Relaxed surfaces of MnMoTeO6 (P21212)

Miller indices refer to the conventional cell with roughly a = 5.2 Å, b = 5.4 Å, c = 9.4 Å. A slab's termination, or an adsorbate's site, needn't be the most stable one. Unless it was free, the lattice is the bulk crystal's, which may come from another functional.

A (001) slab (4 Mn, 4 Mo, 24 O and 4 Te atoms), relaxed in r2SCAN+rVV10+U:
36
Lattice="5.1107 0 0 0 5.2789 0 0 0 31.1074" pbc="T T F"
O 0.82 1.549 7.298
O 4.29 3.73 7.298
Mo 0 2.639 8.321
Te 2.555 0 8.859
O 3.817 1.651 9.238
O 1.294 3.628 9.238
O 1.462 0.928 10.097
O 3.649 4.35 10.097
Mn 2.555 2.639 10.908
Mn 0 0 11.311
O 4.019 1.708 12.124
O 1.092 3.57 12.124
O 1.278 0.986 12.97
O 3.832 4.293 12.97
Te 0 2.639 13.364
Mo 2.555 0 13.898
O 3.38 1.087 14.932
O 1.731 4.192 14.932
O 0.824 1.552 16.175
O 4.287 3.727 16.175
Mo 0 2.639 17.21
Te 2.555 0 17.744
O 3.834 1.654 18.137
O 1.277 3.625 18.137
O 1.464 0.931 18.984
O 3.647 4.348 18.984
Mn 2.555 2.639 19.796
Mn 0 0 20.2
O 4.017 1.711 21.011
O 1.094 3.568 21.011
O 1.261 0.988 21.87
O 3.85 4.291 21.87
Te 0 2.639 22.249
Mo 2.555 0 22.786
O 3.376 1.091 23.809
O 1.735 4.188 23.809
